Tetragonal Zr8Co2IrPt from first principles

This crystal was derived from Zr4CoPt (I422; itself a constructed crystal) by making a 1 + 1 superlattice of Pt and Ir (001) planes.

Method
VASP relaxed the cell in r2SCAN, with PBE PAW potentials (Co, Zr_sv, Ir, Pt), a 450 eV cutoff, Gaussian smearing of 0.1 eV. A copy was also relaxed with PBEsol (Quantum ESPRESSO) and the machine-learned potential PET-OMat-S.

Computing times, on virtual CPUs of a shared Intel Xeon server
Method | k-points | One run
r2SCAN (VASP) | 6×5×5 | not given
r2SCAN (GPAW) | 6×5×5 | 6.4 min on 8 CPUs
PBEsol (Quantum ESPRESSO) | 6×5×5 | not given
LAK (VASP) | 6×5×5 | not given
MN12-L (VASP) | 6×5×5 | not given
PET-OMat-S | n/a | under 1 s on 1 CPU
PBEsol+DMFT (w2dynamics) | 6×6×6 | not given
One run is the wall time to compute the 12-atom cell from scratch, at fixed geometry with those k-points, plus any analysis of its bands, orbitals and charges, which differs between methods. DMFT's k-points and times are for primitive cells, which can have fewer atoms, and one run covers its bands and all the iterations of its loop.

The properties listed below are for a state with no moment on Co. The density of states is a broadened average over interpolated bands, and can be 20% or more from the value at the Fermi level itself.

Properties
Property | r2SCAN | PBEsol | PET-OMat-S
Formation energy (eV/atom) | −0.483 | −0.490 | −0.497
Volume per atom (Å³) | 19.37 | 18.65 | 19.53
Bulk modulus (GPa) | n/a | n/a | 123
Density of states within 0.4 eV of E_F (states/eV per atom) | 1.15 | 1.25 | n/a

It has no band gap in r2SCAN, and the states at the Fermi level are mainly Zr d and Co d. Dynamical mean-field theory (PBEsol+DMFT in w2dynamics; U = 7.3 eV and J = 0.88 eV on Co d) describes the paramagnet at 600 K. Such results depend on U and J. The paramagnet is a Fermi liquid. It has a mass enhancement of 1.1 and no large unscreened d moment.

Stability
At 0 K, PET-OMat-S finds no imaginary vibration at the zone centre.

Structure
The crystal is tetragonal (P422). Its primitive cell in extended XYZ format, in Å:
12
Lattice="0 0 -5.5554 0 -6.4685 0 -6.4685 0 0" pbc="T T T"
Co 0 0 0
Co -3.234 -3.234 -2.778
Zr -1.106 -4.31 -4.171
Zr -4.31 -1.106 -1.385
Zr -2.158 -1.106 -4.171
Zr -5.362 -4.31 -1.385
Zr -5.362 -2.158 -4.171
Zr -2.158 -5.362 -1.385
Zr -4.31 -5.362 -4.171
Zr -1.106 -2.158 -1.385
Ir -3.234 -3.234 0
Pt 0 0 -2.778